Relaxed surfaces of HfCrSbO6 (P-31c)

Miller indices refer to the conventional cell with roughly a = 5.0 Å, c = 9.1 Å. A slab's termination, or an adsorbate's site, needn't be the most stable one. Unless it was free, the lattice is the bulk crystal's, which may come from another functional.

A (10-12) slab (8 Cr, 8 Hf, 48 O and 8 Sb atoms), relaxed in r2SCAN+U:
72
Lattice="5.0772 0 0 0 12.6431 0 0 0 26.9735" pbc="T T F"
O 1.585 3.42 7.504
O 4.11 9.718 7.517
O 0.946 0.704 7.928
O 3.493 7.046 7.937
Cr 2.676 8.713 8.225
Sb 0.154 2.434 8.275
O 4.235 4.205 8.382
O 1.722 10.582 8.415
O 3.47 1.704 8.691
Hf 4.927 6.188 8.831
O 0.895 8.022 8.844
Hf 2.448 12.447 8.886
Sb 0.028 9.827 9.129
Cr 2.573 3.523 9.152
O 1.771 5.272 9.569
O 4.289 11.627 9.577
O 3.43 9.007 9.985
O 0.922 2.678 10.053
O 4.196 6.313 10.685
O 1.665 12.639 10.691
O 3.396 3.719 11.029
O 0.815 10.035 10.977
Sb 2.515 5.469 11.366
Cr 5.055 11.801 11.373
O 1.662 7.252 11.644
O 4.179 0.934 11.653
Hf 2.516 9.158 11.839
Hf 5.067 2.847 11.913
O 3.388 11.071 12.145
O 0.859 4.746 12.164
Cr 5.074 6.517 12.441
Sb 2.54 0.181 12.492
O 1.743 1.978 12.748
O 4.265 8.317 12.71
O 3.39 5.721 13.135
O 0.861 12.041 13.171
O 4.226 3.045 13.839
O 1.677 9.367 13.802
O 0.795 6.788 14.226
O 3.351 0.448 14.263
Cr 2.542 2.249 14.532
Sb 5.076 8.584 14.482
O 1.679 4.02 14.81
O 4.228 10.338 14.828
Hf 2.549 5.919 15.06
Hf 0.022 12.251 15.135
O 0.877 1.513 15.33
O 3.436 7.832 15.321
Sb 0.023 3.297 15.607
Cr 2.561 9.608 15.6
O 4.22 5.047 15.945
O 1.724 11.374 15.997
O 3.42 2.453 16.288
O 0.873 8.77 16.283
O 1.617 6.087 16.921
O 4.185 12.402 16.988
O 0.768 3.493 17.405
O 3.327 9.782 17.397
Cr 5.043 5.243 17.821
Sb 2.51 11.582 17.845
O 1.644 0.744 18.129
Hf 2.689 2.578 18.142
Hf 0.091 8.962 18.087
O 4.146 7.061 18.283
O 3.381 4.561 18.592
O 0.816 10.826 18.559
Cr 4.94 0.052 18.748
Sb 2.385 6.332 18.699
O 4.123 1.72 19.037
O 1.592 8.062 19.046
O 0.954 5.346 19.469
O 3.506 11.69 19.457

A (10-13) slab (20 Cr, 20 Hf, 120 O and 20 Sb atoms), relaxed in r2SCAN+U:
180
Lattice="10.1545 0 0 -2.5386 16.0161 0 0 0 28.7769" pbc="T T F"
O -0.991 12.057 7.292
O 4.069 11.837 7.482
O 1.644 10.969 7.948
O 6.849 11.078 7.873
Cr 7.699 12.757 8.259
Cr 2.652 12.679 8.354
O 3.45 14.364 8.441
O -1.612 14.474 8.404
O 4.117 1.913 8.75
O 9.196 1.911 8.747
Sb 5.279 11.305 8.847
Sb -0.117 11.368 8.792
O 4.428 9.426 8.982
O -0.374 9.467 8.978
O 0.843 13.162 9.126
O 5.936 13.23 9.148
Hf 2.484 9.751 9.269
O 6.749 0.988 9.431
Hf -0.143 14.959 9.446
O 1.682 1 9.45
Hf 4.921 14.964 9.472
Sb 2.677 2.716 9.697
Sb 7.75 2.705 9.688
O 3.461 4.481 9.718
O 8.518 4.476 9.701
O 3.323 11.685 9.936
O -1.672 11.973 9.933
O 6.619 7.946 10.004
O 1.661 8.025 9.974
Cr 0.021 1.476 10.34
Cr 5.098 1.483 10.339
O 5.991 3.346 10.263
O 0.912 3.354 10.269
O 1.774 15.71 10.396
O 6.824 15.711 10.392
O -0.841 7.036 10.727
Cr 5.142 8.827 10.743
Cr 0.001 8.873 10.728
O 1.043 10.621 10.673
O 5.942 10.688 10.685
Hf -0.14 5.107 10.832
Hf 4.981 5.128 10.838
O 4.184 7.035 10.778
O -0.882 14.437 11.245
O 4.169 14.4 11.249
O 3.445 2.12 11.396
O 8.521 2.122 11.388
O 3.302 9.452 11.469
Sb 7.594 7.627 11.598
O 8.467 9.445 11.611
O 1.719 5.78 11.684
O 6.814 5.767 11.703
Sb 2.514 7.595 11.716
Hf 7.607 11.355 11.692
Hf 2.509 11.48 11.893
O 1.665 13.328 11.986
O 6.746 13.296 11.986
O 0.846 0.877 12.134
O 5.942 0.894 12.131
Sb 2.52 15.141 12.099
Sb 7.592 15.097 12.075
O 0.859 8.261 12.549
O 5.927 8.283 12.55
O 4.203 4.574 12.574
O 9.265 4.58 12.579
O -0.767 12.027 12.769
O 4.293 12.034 12.79
Cr -0.012 13.869 12.911
Cr 5.085 13.865 12.906
O 5.937 15.645 13.018
O 0.857 15.657 13.029
Hf 2.513 1.537 13.163
Hf 7.619 1.536 13.176
O 1.62 3.461 13.337
O 6.725 3.458 13.331
Cr 2.509 5.227 13.413
Cr 7.589 5.253 13.422
O 3.349 7.047 13.415
O 8.411 7.067 13.355
O 6.767 10.792 13.64
O 1.681 10.798 13.671
O -1.684 14.494 13.761
O 3.395 14.495 13.759
O 4.271 2.221 14.178
O 9.357 2.218 14.174
Sb -0.031 4.03 14.302
Sb 5.091 4.013 14.292
O 0.863 5.799 14.335
O 5.927 5.804 14.319
Hf -0.044 7.721 14.388
Hf 5.122 7.735 14.389
O 4.215 9.656 14.441
O -0.849 9.652 14.458
Sb -0.014 11.443 14.485
Sb 5.108 11.425 14.475
O 0.806 13.234 14.599
O 5.875 13.238 14.603
O 1.682 0.96 15.018
O 6.762 0.962 15.016
O 3.396 4.658 15.106
O 8.464 4.663 15.137
O 1.728 8.408 15.362
O 6.821 8.389 15.422
Cr 2.569 10.228 15.364
Cr 7.643 10.202 15.355
O -1.648 11.998 15.446
O 3.458 11.994 15.44
Hf 2.564 13.918 15.614
Hf 7.613 13.919 15.601
O 1.682 15.814 15.748
O 6.756 15.826 15.759
Cr -0.008 1.591 15.871
Cr 5.089 1.586 15.866
O 0.784 3.421 15.987
O 5.844 3.428 16.008
O -0.85 7.172 16.227
O 4.218 7.195 16.228
O 0.874 10.881 16.202
O 5.967 10.875 16.197
O -0.865 14.562 16.646
O 4.231 14.579 16.642
Sb 2.558 0.315 16.678
Sb 7.639 0.358 16.702
O 3.412 2.128 16.791
O 8.485 2.159 16.791
Hf 2.568 3.975 16.884
Hf 7.625 4.1 17.085
Sb 2.564 7.861 17.061
O 3.358 9.675 17.093
O 8.418 9.689 17.074
O 6.764 6.01 17.166
Sb 7.638 7.829 17.179
O 1.775 6.004 17.308
O 1.632 13.335 17.381
O 6.71 13.333 17.389
O 5.96 1.018 17.532
O 0.908 1.056 17.528
Hf 0.096 10.327 17.939
Hf 5.217 10.349 17.945
Cr -0.065 6.629 18.034
Cr 5.076 6.583 18.049
O 0.893 8.42 17.999
O 5.918 8.42 18.05
O 4.034 4.834 18.104
O 9.289 4.767 18.092
Cr -0.021 13.972 18.438
Cr 5.056 13.979 18.437
O 0.765 15.762 18.381
O 5.869 15.76 18.385
O -0.914 12.11 18.514
O 4.165 12.102 18.508
O 6.749 3.483 18.844
O 1.754 3.771 18.841
O 3.416 7.431 18.803
O 8.612 7.51 18.773
O 1.616 10.974 19.059
O 6.714 10.98 19.076
Sb 2.4 12.74 19.079
Sb 7.482 12.751 19.089
Hf 0.157 0.492 19.305
Hf 5.22 0.496 19.331
O -1.672 14.467 19.346
O 3.395 14.456 19.326
Hf 2.594 5.705 19.508
O 9.296 2.226 19.629
O 4.235 2.294 19.651
O 0.649 6.029 19.795
O 5.451 5.988 19.799
Sb -0.202 4.151 19.93
Sb 5.194 4.088 19.985
O 0.96 13.542 20.027
O 6.036 13.545 20.03
O 1.627 1.092 20.336
O 6.689 0.982 20.373
Cr 2.425 2.776 20.423
Cr 7.533 2.699 20.518
O 3.433 4.486 20.829
O 8.383 4.377 20.904
O 1.008 3.618 21.295
O 6.068 3.399 21.485

A (2-1-14) slab (16 Cr, 16 Hf, 96 O and 16 Sb atoms), relaxed in r2SCAN+U:
144
Lattice="8.794 0 0 0 13.6245 0 0 0 29.5195" pbc="T T F"
O 8.792 2.426 7.541
O 0.002 9.238 7.541
O 1.37 4.623 8.509
O 7.322 4.648 8.531
O 7.424 11.435 8.509
O 1.472 11.46 8.531
Sb 7.437 2.747 8.838
Cr 1.407 2.76 8.797
Sb 1.357 9.56 8.838
Cr 7.387 9.572 8.797
O 1.521 0.718 9.034
Hf 0.053 5.938 8.952
O 7.273 7.53 9.034
Hf 8.741 12.75 8.952
O 7.259 0.743 9.053
O 1.535 7.555 9.053
O 4.44 0.359 9.221
O 4.354 7.172 9.221
O 5.806 2.732 9.947
O 2.988 9.544 9.947
O 3.004 2.732 10.032
O 5.79 9.545 10.032
O 0.058 2.777 10.219
O 8.736 9.59 10.219
Sb 2.957 0.712 10.362
Cr 5.839 0.724 10.415
Cr 2.955 7.536 10.415
Sb 5.837 7.525 10.362
Hf 4.374 4.14 10.679
Hf 4.42 10.952 10.679
O 0 5.552 10.925
O 2.878 5.574 10.864
O 5.896 5.55 10.852
O 0 12.364 10.925
O 2.898 12.362 10.852
O 5.916 12.386 10.864
O 1.55 0.831 11.825
O 4.384 0.878 11.831
O 7.244 7.644 11.825
O 4.41 7.69 11.831
O 7.327 0.835 11.88
O 1.467 7.647 11.88
Hf 0.049 2.234 12.218
Cr 7.307 5.687 12.216
Hf 8.745 9.046 12.218
Cr 1.487 12.499 12.216
Sb 1.462 5.706 12.258
Sb 7.332 12.519 12.258
O 1.525 3.733 12.547
O 7.282 3.701 12.522
O 1.512 10.513 12.523
O 7.269 10.545 12.547
O 4.404 3.644 12.584
O 4.39 10.456 12.584
O 5.887 5.733 13.598
O 2.908 5.757 13.608
O 8.784 5.794 13.574
O 2.907 12.546 13.598
O 0.01 12.606 13.574
O 5.886 12.569 13.608
Hf 4.389 0.4 13.838
Hf 4.405 7.213 13.838
Cr 2.928 3.804 13.932
Sb 5.9 3.785 13.927
Sb 2.894 10.597 13.927
Cr 5.866 10.616 13.932
O 2.902 1.839 14.213
O 5.91 1.824 14.213
O 2.884 8.636 14.213
O 5.892 8.651 14.213
O 0.029 1.78 14.282
O 8.765 8.592 14.282
O 4.426 3.9 15.237
O 4.368 10.712 15.237
O 7.299 3.842 15.307
O 1.513 3.856 15.306
O 1.495 10.654 15.307
O 7.281 10.668 15.306
Sb 1.503 1.895 15.593
Cr 7.325 1.877 15.587
Cr 1.469 8.689 15.587
Sb 7.291 8.707 15.593
Hf 8.786 5.28 15.681
Hf 0.008 12.092 15.681
O 1.489 6.735 15.911
O 4.407 6.699 15.945
O 7.304 6.759 15.922
O 4.387 13.511 15.945
O 7.305 13.547 15.911
O 1.49 13.571 15.922
O 0.007 2.036 16.936
O 8.787 8.848 16.936
O 5.922 1.948 16.972
O 2.885 1.979 16.997
O 2.872 8.76 16.972
O 5.909 8.792 16.997
Hf 4.446 3.446 17.301
Sb 2.935 6.786 17.262
Cr 5.884 6.806 17.303
Hf 4.348 10.259 17.301
Cr 2.91 13.618 17.303
Sb 5.859 13.598 17.262
O 2.93 4.845 17.64
O 5.864 11.658 17.64
O 5.947 4.849 17.694
O 8.781 4.802 17.688
O 0.013 11.614 17.688
O 2.847 11.661 17.694
O 4.397 0.128 18.594
O 4.397 6.941 18.594
O 1.499 0.13 18.667
O 7.275 0.106 18.655
O 1.519 6.918 18.655
O 7.295 6.942 18.667
Hf 8.771 1.54 18.841
Hf 0.023 8.352 18.841
Cr 1.442 4.956 19.104
Cr 7.352 11.768 19.104
Sb 7.354 4.968 19.157
Sb 1.44 11.78 19.157
O 4.455 2.903 19.3
O 4.339 9.715 19.3
O 7.401 2.948 19.487
O 1.393 9.76 19.487
O 1.409 2.948 19.573
O 7.385 9.761 19.573
O 0.043 5.321 20.298
O 8.751 12.133 20.298
O 2.862 4.937 20.467
O 5.918 4.962 20.486
O 5.932 11.75 20.466
O 2.876 11.774 20.486
Hf 4.344 6.554 20.567
Hf 4.45 13.367 20.567
Sb 3.04 2.933 20.681
Cr 5.804 2.92 20.723
Cr 2.99 9.733 20.723
Sb 5.754 9.745 20.681
O 2.925 1.032 20.989
O 5.767 1.057 21.01
O 5.869 7.844 20.989
O 3.027 7.87 21.011
O 4.395 3.254 21.979
O 4.399 10.067 21.979

A (11-20) slab (12 Cr, 12 Hf, 72 O and 12 Sb atoms), relaxed in r2SCAN+U:
108
Lattice="8.794 0 0 0 9.0836 0 0 0 29.4337" pbc="T T F"
O 4.397 1.476 7.365
O 4.397 6.018 7.365
O 1.513 1.095 7.612
O 7.283 1.058 7.555
O 1.511 5.6 7.555
O 7.281 5.637 7.612
Cr 2.898 2.164 8.33
Cr 5.896 6.706 8.33
Sb 5.879 2.094 8.377
Sb 2.915 6.636 8.377
Hf 0.062 0.189 8.479
Hf 8.732 4.731 8.479
O 4.433 3.35 9.136
O 4.361 7.892 9.136
O 1.474 3.295 9.207
O 7.281 3.251 9.166
O 1.513 7.793 9.166
O 7.32 7.837 9.207
O 2.901 1.216 10.029
O 5.893 5.758 10.029
O 5.884 1.15 10.089
O 2.91 5.692 10.089
O 0.012 1.189 10.188
O 8.782 5.731 10.188
Sb 1.488 2.333 10.903
Cr 7.319 2.265 10.918
Hf 4.44 4.49 10.876
Cr 1.475 6.807 10.918
Sb 7.306 6.875 10.903
Hf 4.354 9.032 10.876
O 8.785 3.359 11.702
O 0.009 7.901 11.702
O 5.912 3.328 11.788
O 2.918 3.358 11.782
O 2.882 7.87 11.788
O 5.876 7.9 11.782
O 1.51 1.222 12.556
O 4.389 1.191 12.641
O 7.303 1.198 12.59
O 1.491 5.74 12.591
O 4.405 5.733 12.641
O 7.284 5.764 12.556
Hf 0.03 0.01 13.448
Cr 2.935 2.272 13.448
Hf 8.764 4.552 13.449
Cr 5.859 6.814 13.448
Sb 5.855 2.238 13.454
Sb 2.939 6.78 13.454
O 4.409 3.334 14.259
O 7.277 3.337 14.309
O 1.491 3.358 14.303
O 1.517 7.879 14.309
O 4.385 7.876 14.259
O 7.303 7.9 14.303
O 2.88 1.204 15.125
O 5.888 1.184 15.131
O 2.906 5.726 15.131
O 5.914 5.746 15.125
O 0.012 1.208 15.174
O 8.782 5.75 15.174
Sb 1.458 2.304 15.979
Cr 7.332 2.27 15.985
Hf 4.427 4.532 15.985
Cr 1.462 6.811 15.985
Sb 7.336 6.846 15.979
Hf 4.367 9.073 15.985
O 2.906 3.343 16.843
O 8.786 3.351 16.793
O 0.008 7.893 16.793
O 5.888 7.885 16.843
O 5.907 3.32 16.877
O 2.887 7.862 16.878
O 1.515 1.213 17.646
O 7.279 5.755 17.646
O 4.388 1.183 17.731
O 7.315 1.184 17.651
O 1.479 5.725 17.651
O 4.407 5.724 17.731
Sb 5.885 2.209 18.53
Cr 2.922 2.277 18.516
Sb 2.909 6.751 18.53
Cr 5.872 6.818 18.516
Hf 0.043 0.052 18.558
Hf 8.751 4.594 18.557
O 4.41 3.353 19.245
O 4.385 7.895 19.246
O 1.487 3.391 19.344
O 7.307 7.933 19.344
O 7.298 3.326 19.405
O 1.496 7.867 19.404
O 5.871 1.247 20.227
O 2.923 5.788 20.227
O 0.036 1.191 20.298
O 2.884 1.291 20.268
O 8.758 5.733 20.298
O 5.91 5.833 20.268
Hf 4.459 4.353 20.955
Hf 4.335 8.895 20.954
Sb 1.482 2.448 21.057
Cr 7.295 2.378 21.104
Cr 1.499 6.92 21.103
Sb 7.312 6.99 21.057
O 5.91 3.447 21.821
O 2.884 7.989 21.821
O 2.886 3.484 21.879
O 5.908 8.026 21.879
O 0 3.066 22.068
O 0 7.608 22.069
